Relaxed surfaces of AgPdZn3P3O12 (C2/c)

Miller indices refer to the conventional cell with roughly a = 11.8 Å, b = 12.7 Å, c = 6.5 Å, beta = 114.0°. A slab's termination, or an adsorbate's site, needn't be the most stable one. Unless it was free, the lattice is the bulk crystal's, which may come from another functional.

A (110) slab (4 Ag, 48 O, 12 P, 4 Pd and 12 Zn atoms), relaxed in r2SCAN+rVV10:
80
Lattice="6.4285 0 0 2.3882 8.3418 0 0 0 30.8768" pbc="T T F"
O 3.073 4.037 7.305
O 5.639 3.965 7.343
Ag 2.984 7.183 7.712
Zn 7.549 4.176 7.8
P 4.353 4.222 8.145
O 6.035 0.911 8.641
O 4.401 5.644 8.745
O 7.847 5.792 8.829
O 2.054 0.594 9.181
O 1.09 2.926 9.3
O 4.295 3.157 9.351
Zn 4.149 1.107 9.495
P 0.781 1.408 9.479
O 6.486 7.482 10.029
P 7.657 6.48 10.169
Zn 4.554 6.981 10.242
O 2.495 7.248 10.571
O 6.843 1.483 11.007
Pd 7.194 3.442 11.245
Pd 4.017 3.55 11.349
O 7.328 5.464 11.306
O 3.9 1.534 11.481
O 4.392 5.521 11.583
O 4.642 8.13 12.153
Zn 0.215 0.016 12.389
P 3.505 0.53 12.616
O 7.07 7.883 12.806
P 3.998 5.59 13.095
O 3.586 4.083 13.242
O 7.084 3.716 13.253
Zn 7.219 5.857 13.369
O 2.799 6.493 13.384
O 5.205 5.981 13.947
O 3.269 1.238 13.958
O 6.501 1.312 13.953
P 6.722 2.755 14.431
Zn 3.426 3.025 14.939
O 5.47 3.304 15.116
O 1.464 2.751 15.445
O 7.352 5.591 15.432
Ag 3.965 8.236 15.35
Ag 4.852 0.106 15.527
O 3.347 5.038 15.761
Zn 5.391 5.316 15.938
P 2.094 5.586 16.446
O 3.611 2.361 16.929
O 2.316 7.03 16.924
O 5.547 7.103 16.919
O 6.018 1.849 17.492
Zn 1.597 2.485 17.508
O 5.23 4.259 17.635
O 1.732 4.626 17.623
P 4.819 2.752 17.781
O 1.747 0.458 18.071
P 5.311 7.812 18.261
Zn 8.602 8.326 18.487
O 4.175 0.212 18.724
O 4.424 2.821 19.294
O 4.916 6.807 19.396
Pd 4.8 4.791 19.528
O 1.489 2.877 19.571
Pd 1.622 4.899 19.632
O 1.974 6.859 19.869
O 6.322 1.094 20.306
Zn 4.263 1.361 20.635
P 1.159 1.861 20.708
O 2.33 0.86 20.848
P 8.035 6.934 21.398
Zn 4.668 7.234 21.382
O 4.522 5.185 21.526
O 7.727 5.415 21.577
O 6.763 7.748 21.696
O 0.97 2.55 22.048
O 4.415 2.698 22.132
O 2.782 7.43 22.235
P 4.464 4.12 22.732
Zn 1.267 4.165 23.077
Ag 5.833 1.159 23.165
O 3.177 4.376 23.533
O 5.744 4.305 23.572

A (110) slab (4 Ag, 48 O, 12 P, 4 Pd and 12 Zn atoms), relaxed in r2SCAN+rVV10:
80
Lattice="6.4285 0 0 2.3882 8.3418 0 0 0 31.0021" pbc="T T F"
O 7.207 5.331 7.347
O 3.339 5.458 7.435
Ag 3.629 8.106 7.602
Zn 5.329 5.505 7.893
P 2.011 5.604 8.226
O 3.582 2.328 8.748
O 8.418 7.031 8.81
O 5.458 7.189 8.859
O 6.07 1.954 9.251
O 5.147 4.284 9.371
O 1.956 4.56 9.428
P 4.79 2.764 9.541
Zn 1.753 2.502 9.588
O 1.68 0.492 10.053
P 5.277 7.861 10.214
Zn 6.102 0.063 10.28
O 4.119 0.314 10.641
O 4.462 2.866 11.085
Pd 4.823 4.817 11.306
Pd 1.653 4.954 11.423
O 4.965 6.841 11.351
O 1.506 2.934 11.549
O 2.009 6.928 11.642
O 6.285 1.188 12.224
Zn 4.245 1.422 12.468
P 1.111 1.925 12.681
O 2.285 0.932 12.856
P 8.039 6.996 13.155
O 4.696 5.11 13.315
O 7.625 5.489 13.303
Zn 4.83 7.249 13.418
O 6.837 7.894 13.445
O 0.889 2.637 14.024
O 4.105 2.711 14.03
O 2.818 7.383 14.008
P 4.333 4.158 14.499
Zn 7.465 4.429 15.003
O 3.081 4.711 15.181
Ag 5.622 1.298 15.408
O 5.504 4.153 15.512
O 4.965 6.995 15.49
Ag 2.458 1.507 15.594
O 7.388 6.436 15.821
Zn 3.004 6.719 15.999
P 6.136 6.99 16.503
O 3.976 0.094 16.972
O 0.763 0.168 16.978
O 1.222 3.765 16.994
O 3.632 3.253 17.557
Zn 5.639 3.899 17.584
O 2.844 5.659 17.699
O 5.773 6.038 17.687
P 2.43 4.152 17.847
O 5.795 1.873 18.146
P 0.541 0.88 18.321
Zn 3.836 1.384 18.534
O 1.795 1.618 18.778
O 2.031 4.219 19.36
O 2.535 8.213 19.453
Pd 2.387 6.193 19.579
O 5.504 4.306 19.651
Pd 5.646 6.33 19.696
O 6.007 8.282 19.917
O 3.962 2.492 20.362
Zn 1.979 2.742 20.722
P 5.192 3.287 20.788
O 6.401 2.314 20.949
Zn 6.327 0.303 21.414
P 3.291 0.042 21.461
O 2.085 6.588 21.574
O 5.322 6.863 21.631
O 2.01 0.851 21.751
O 5.011 3.958 22.143
O 2.051 4.116 22.192
O 4.498 0.478 22.254
P 2.029 5.544 22.776
Zn 5.14 5.642 23.109
Ag 6.84 3.042 23.4
O 7.13 5.689 23.568
O 3.261 5.816 23.656

A (010) slab (4 Ag, 48 O, 12 P, 4 Pd and 12 Zn atoms), relaxed in r2SCAN+rVV10:
80
Lattice="6.4285 0 0 -1.652 10.7596 0 0 0 27.9894" pbc="T T F"
O 2.079 5.337 7.169
O -0.517 5.422 7.169
Zn 3.995 5.38 7.809
P 0.781 5.38 7.958
O 2.311 1.934 8.641
O 4.881 1.924 8.588
O -0.748 8.826 8.641
O 3.11 8.836 8.588
Zn 0.355 2.302 8.976
O 0.663 4.218 9.029
O 0.9 6.541 9.029
Zn 1.207 8.457 8.976
P 3.611 2.427 9.301
O 3.68 4.015 9.282
O 4.311 6.744 9.282
P 4.379 8.333 9.301
Ag 1.607 0 10.699
Pd 0.781 5.38 10.675
Ag 4.821 0 10.788
O 3.598 1.926 10.774
Pd 3.995 5.38 10.8
O 4.393 8.834 10.774
O 0.169 1.918 10.898
O 1.393 8.842 10.898
O 0.711 4.046 12.219
O 0.851 6.713 12.219
P 0.352 2.528 12.3
P 1.21 8.232 12.3
O 3.6 4.275 12.439
O 4.391 6.484 12.439
Zn 3.491 2.293 12.769
Zn 4.5 8.467 12.769
O 1.53 1.755 12.94
O 0.032 9.005 12.94
O 5.521 2.365 13.146
O 2.469 8.394 13.146
P 3.995 5.38 13.482
O 3.617 0.378 13.652
O 4.374 10.381 13.652
Zn 0.781 5.38 13.879
Zn 1.607 0 14.111
O 5.2 5.001 14.338
O 2.791 5.758 14.338
P 4.821 0 14.508
O 3.295 3.015 14.843
O 4.695 7.745 14.843
O 0.858 3.625 15.049
O 0.704 7.134 15.049
Zn 5.326 3.087 15.22
Zn 2.665 7.672 15.22
O 5.217 1.105 15.55
O 2.774 9.655 15.55
P 2.036 2.852 15.69
P -0.474 7.908 15.69
O 1.677 1.333 15.77
O -0.115 9.426 15.77
O 2.219 3.462 17.091
O -0.657 7.298 17.091
Pd 4.821 0 17.19
O 5.219 3.454 17.215
Ag 3.995 5.38 17.201
O 2.772 7.306 17.215
Pd 1.607 0 17.314
Ag 0.781 5.38 17.291
O 5.137 1.364 18.708
P 5.205 2.953 18.689
P 2.785 7.807 18.689
O 2.854 9.395 18.708
O 1.726 1.162 18.961
Zn 2.033 3.077 19.013
Zn -0.471 7.682 19.013
O -0.163 9.598 18.961
O 0.078 3.446 19.348
O 1.485 7.314 19.348
O 3.936 3.456 19.401
O 4.055 7.303 19.401
P 1.607 0 20.031
Zn 4.821 0 20.181
O 0.309 0.043 20.821
O 1.253 10.717 20.821

A (10-1) slab (8 Ag, 96 O, 24 P, 8 Pd and 24 Zn atoms), relaxed in r2SCAN+rVV10:
160
Lattice="10.8857 0 0 0 12.7505 0 0 0 28.2908" pbc="T T F"
O 7.992 2.365 7.087
O 2.549 4.011 7.087
O 8.473 0.114 8.228
O 3.03 6.261 8.228
O 4.54 8.939 8.225
O 9.983 10.187 8.225
P 7.955 1.585 8.322
P 2.512 4.791 8.322
Zn 2.792 8.073 8.605
O 0.8 8.258 8.572
O 6.243 10.868 8.572
Zn 8.235 11.053 8.605
O 6.463 1.506 8.962
O 1.02 4.869 8.962
O 1.34 1.948 9.224
O 6.782 4.428 9.224
Pd 10.674 6.484 9.238
P 10.623 9.23 9.211
P 5.18 9.896 9.211
Pd 5.231 12.642 9.238
Ag 10.606 0.114 9.308
Ag 5.163 6.261 9.308
Zn 5.243 3.074 9.422
Zn 10.686 3.302 9.422
O 8.902 2.194 9.461
O 3.459 4.181 9.461
O 3.859 1.379 9.586
O 9.302 4.997 9.586
O 9.573 8.14 9.677
O 4.13 10.986 9.677
P 2.401 1.392 10.182
P 7.844 4.984 10.182
O 5.823 9.148 10.401
O 0.38 9.978 10.401
O 7.385 6.435 10.527
O 2.928 8.741 10.468
O 8.371 10.385 10.468
O 1.942 12.691 10.527
Zn 7.795 8.373 10.581
Zn 2.352 10.753 10.581
Zn 8.569 2.027 11.422
O 10.544 2.778 11.43
O 5.101 3.597 11.43
Zn 3.127 4.348 11.422
O 3.44 6.427 11.371
O 8.883 12.698 11.371
O 2.46 2.24 11.473
O 7.903 4.135 11.473
P 2.948 7.831 11.715
P 8.391 11.295 11.715
O 6.683 1.698 11.988
O 1.24 4.677 11.988
O 1.487 7.842 12.265
O 6.93 11.283 12.265
Ag 0.23 0.168 12.434
Ag 5.673 6.208 12.434
O 7.378 8.496 12.509
Zn 0.19 9.495 12.537
Zn 5.633 9.631 12.537
O 1.935 10.63 12.509
Pd 5.648 0.066 12.561
P 5.66 2.738 12.558
P 0.217 3.637 12.558
Pd 0.205 6.309 12.561
O 3.913 8.48 12.733
O 9.356 10.646 12.733
O 9.767 7.825 12.85
O 4.324 11.301 12.85
O 4.631 1.702 13.122
O 10.073 4.674 13.122
Zn 2.696 1.961 13.5
O 8.874 2.304 13.498
O 3.431 4.072 13.498
Zn 8.139 4.414 13.5
P 8.35 7.834 13.53
P 2.907 11.291 13.53
O 0.802 2.786 13.683
O 6.244 3.589 13.683
O 7.815 6.423 13.805
O 2.372 12.703 13.805
O 9.489 0.047 14.485
O 4.046 6.328 14.485
O 5.617 9.161 14.608
O 0.174 9.965 14.608
P 8.954 1.459 14.761
P 3.512 4.916 14.761
Zn 3.723 8.337 14.791
O 8.43 8.679 14.793
O 2.987 10.447 14.793
Zn 9.166 10.789 14.791
O 1.788 8.077 15.169
O 7.231 11.049 15.169
O 7.537 1.45 15.441
O 2.094 4.925 15.441
O 2.506 2.104 15.558
O 7.948 4.271 15.558
Pd 0.771 6.441 15.73
P 0.758 9.114 15.733
P 6.201 10.012 15.733
Pd 6.213 12.685 15.73
O 9.926 2.12 15.781
Zn 6.228 3.12 15.754
Zn 0.785 3.256 15.754
O 4.483 4.255 15.781
Ag 6.188 6.543 15.857
Ag 0.746 12.583 15.857
O 4.931 1.467 16.026
O 10.374 4.908 16.026
O 10.621 8.073 16.303
O 5.178 11.053 16.303
P 3.47 1.456 16.576
P 8.913 4.92 16.576
O 3.959 8.615 16.818
O 9.401 10.511 16.818
O 2.978 0.052 16.919
O 8.421 6.323 16.919
Zn 8.735 8.403 16.869
O 6.76 9.154 16.861
O 1.317 9.972 16.861
Zn 3.292 10.723 16.869
Zn 9.509 1.998 17.709
Zn 4.067 4.377 17.709
O 9.919 0.06 17.763
O 3.491 2.365 17.823
O 8.934 4.01 17.823
O 4.476 6.316 17.763
O 0.596 2.773 17.89
O 6.039 3.602 17.89
P 4.018 7.767 18.108
P 9.461 11.359 18.108
O 7.731 1.765 18.613
O 2.288 4.61 18.613
O 2.559 7.754 18.705
O 8.002 11.372 18.705
O 8.403 8.569 18.829
O 2.96 10.556 18.829
Zn 1.176 9.449 18.869
Zn 6.618 9.677 18.869
Ag 6.698 6.49 18.982
Ag 1.255 12.636 18.982
Pd 6.631 0.109 19.053
P 6.681 2.855 19.08
P 1.238 3.521 19.08
Pd 1.188 6.266 19.053
O 5.079 8.323 19.066
O 10.522 10.803 19.066
O 10.841 7.881 19.329
O 5.398 11.245 19.329
Zn 3.627 1.698 19.686
O 5.618 1.882 19.719
O 0.175 4.493 19.719
Zn 9.069 4.677 19.686
P 9.349 7.96 19.969
P 3.906 11.166 19.969
O 1.878 2.563 20.066
O 7.321 3.812 20.066
O 8.831 6.49 20.063
O 3.388 12.636 20.063
O 9.312 8.74 21.204
O 3.869 10.386 21.204

A (11-1) slab (4 Ag, 48 O, 12 P, 4 Pd and 12 Zn atoms), relaxed in r2SCAN+rVV10 with the first 42 atoms held:
80
Lattice="8.677 0 0 -2.4606 8.9362 0 0 0 28.9004" pbc="T T F"
O 4.013 2.291 11.448
P 0.646 6.478 11.802
O 2.204 6.645 11.766
Zn 2.949 0.696 11.988
O 5.01 7.427 11.96
O 6.726 5.574 12.111
O -0.083 7.662 12.437
O 6.102 2.766 12.811
O 0.62 5.245 12.769
O 4.896 0.217 12.887
P 5.64 6.349 12.858
Ag 8.146 0.667 12.975
Pd 2.612 5.11 12.996
Zn -0.847 3.931 13.064
O 4.593 5.304 13.367
O 2.149 0.937 13.848
O 2.868 3.361 13.982
O 0.384 2.675 14.135
O 6.268 7.063 14.082
P 5.075 0.112 14.402
Zn 4.953 3.482 14.417
P 1.833 2.307 14.499
Zn -0.506 7.873 14.484
O 6.856 4.292 14.818
O 4.063 8.681 14.765
O 1.579 7.995 14.918
O 4.759 1.483 15.053
O -0.146 6.051 15.533
Zn 5.294 7.425 15.836
Ag 7.439 1.753 15.926
Pd 1.835 6.245 15.904
O 2.012 2.202 16.013
P -1.193 5.007 16.042
O 3.827 6.111 16.132
O -1.655 8.59 16.089
O 4.53 3.693 16.464
O 6.398 5.781 16.789
Zn 3.959 1.724 16.912
O -0.563 3.928 16.941
O 2.243 4.71 17.135
P 3.801 4.878 17.098
O 2.895 0.129 17.453
O 4.709 7.249 7.433
Ag 7.973 0.16 8.259
O 3.709 5.03 8.414
P 4.492 6.407 8.661
O 0.102 1.975 8.979
O 5.786 6.148 9.411
Zn 2.007 5.642 9.517
O 3.356 7.12 9.539
O 1.74 3.694 9.77
Pd 3.751 3.622 9.929
P 0.656 2.596 10.229
O 5.711 3.474 10.32
Zn 7.041 4.979 10.25
O 0.228 6.203 10.349
O 6.286 1.108 10.867
O -0.414 3.451 10.982
O 1.3 1.597 11.207
Zn 3.445 8.184 11.21
P 5.605 2.346 11.406
P 1.303 0.073 17.494
O 5.608 0.822 17.693
Zn 1.002 3.172 17.69
O 4.861 7.905 17.918
O 0.622 1.312 18.034
O 4.219 5.153 18.551
O -1.264 7.881 18.581
Zn 6.083 6.376 18.65
P 3.791 8.76 18.671
Pd 0.696 7.733 18.971
O 2.707 7.661 19.131
O 1.091 4.236 19.361
Zn 2.44 5.713 19.384
O -1.339 5.207 19.49
O 6.805 0.444 19.921
P -0.045 4.948 20.24
O 0.738 6.325 20.486
Ag 7.612 2.259 20.641
O -0.262 4.107 21.468
